Relaxed surfaces of MnSeO4 (R-3)

Miller indices refer to the conventional cell with roughly a = 5.2 Å, c = 21.0 Å. A slab's termination, or an adsorbate's site, needn't be the most stable one. Unless it was free, the lattice is the bulk crystal's, which may come from another functional.

A (0001) slab (4 Mn, 16 O and 4 Se atoms), relaxed in r2SCAN+rVV10+U:
24
Lattice="5.1284 0 0 -2.5642 4.4413 0 0 0 28.1549" pbc="T T F"
O 0 0 7.115
Se 0 0 8.694
O -0.765 1.355 9.365
O 1.773 3.102 9.365
O -1.009 4.426 9.365
Mn 2.564 1.48 10.539
Mn 0 2.961 10.615
O 3.578 0.026 11.779
O 0.798 1.33 11.779
O 3.317 3.086 11.779
Se 0 0 12.447
O 0 0 14.031
O 0 2.961 14.124
Se 0 2.961 15.708
O -0.798 1.631 16.376
O 1.55 2.935 16.376
O -0.753 4.316 16.376
Mn 0 0 17.54
Mn 2.564 1.48 17.615
O 0.765 1.606 18.79
O -1.556 2.976 18.79
O 0.791 4.301 18.79
Se 0 2.961 19.461
O 0 2.961 21.04

A (01-18) slab (10 Mn, 40 O and 10 Se atoms), relaxed in r2SCAN+rVV10+U with the first 22 atoms held:
60
Lattice="5.1284 0 0 0 13.7416 0 0 0 24.8066" pbc="T T F"
Mn 2.564 7.317 10.451
O 2.564 0.507 10.553
Se 2.564 10.861 10.636
O 3.299 9.346 10.754
O 4.313 4.339 10.91
O 0.816 7.833 11.645
O 1.83 2.826 11.8
Se 2.564 1.31 11.919
O 2.564 11.665 12.001
Mn 2.564 4.854 12.104
O 3.578 6.736 12.29
O 4.114 1.608 12.517
Mn 0 3.489 12.703
O 0 10.421 12.806
Se 0 7.034 12.888
O 0.734 5.518 13.006
O 1.748 0.511 13.162
O 3.38 4.005 13.897
O 4.394 12.739 14.053
Se 0 11.224 14.171
O 0 7.837 14.253
Mn 0 1.027 14.356
O 0.777 0.769 5.75
O 2.646 7.853 6.15
O 4.061 12.609 6.807
Se 5.119 0.175 6.991
O 1.711 10.247 7.137
Se 2.523 8.839 7.382
O 4.219 1.202 7.929
O 4.062 9.268 7.985
Mn 0.009 11.128 7.975
O 1.013 13.091 8.096
O 0.031 4.303 8.314
Mn 2.887 13.507 8.598
O 1.742 8.073 8.705
O 3.445 11.665 9.45
O 4.386 6.639 9.548
Se 0.008 5.138 9.655
Mn 5.121 8.74 9.759
O 1.037 10.591 9.988
O 1.558 5.424 10.281
O 1.006 2.92 14.526
O 1.527 11.494 14.819
Mn 2.571 13.345 15.048
Se 2.556 3.206 15.151
O 3.307 1.705 15.258
O 4.248 10.42 15.357
O 0.822 0.271 16.102
Mn 4.807 8.578 16.209
O 2.533 4.04 16.493
O 1.553 8.994 16.71
Mn 2.555 10.958 16.831
O 3.63 12.817 16.822
O 3.475 7.142 16.878
Se 0.04 13.246 17.425
O 0.853 11.838 17.669
Se 2.574 8.169 17.815
O 3.633 9.476 17.999
O 5.046 0.489 18.658
O 1.788 7.575 19.056

A (0001) slab (6 Mn, 24 O and 6 Se atoms), relaxed in r2SCAN+rVV10+U with the first 14 atoms held:
36
Lattice="5.1284 0 0 -2.5642 4.4413 0 0 0 35.1235" pbc="T T F"
O 0 0 14.046
O 0 2.961 14.109
Se 0 2.961 15.693
O -0.816 1.642 16.359
O 1.55 2.914 16.359
O -0.734 4.327 16.359
Mn 0 0 17.474
Mn 2.564 1.48 17.65
O 0.734 1.595 18.764
O -1.55 3.008 18.764
O 0.816 4.28 18.764
Se 0 2.961 19.431
O 0 2.961 21.015
O 2.564 1.48 21.077
O 0 0 7.129
Se 0 0 8.708
O -0.764 1.355 9.379
O 1.773 3.102 9.379
O -1.009 4.425 9.379
Mn 2.564 1.48 10.552
Mn 0 2.961 10.632
O 3.579 0.028 11.793
O 0.799 1.328 11.793
O 3.315 3.085 11.793
Se 0 0 12.462
Se 2.564 1.48 22.662
O 1.765 0.152 23.33
O 4.114 1.453 23.33
O 1.813 2.836 23.33
Mn 0 2.961 24.492
Mn 0 0 24.572
O 3.328 0.125 25.744
O 1.009 1.496 25.744
O 3.356 2.82 25.744
Se 2.564 1.48 26.415
O 2.564 1.48 27.994
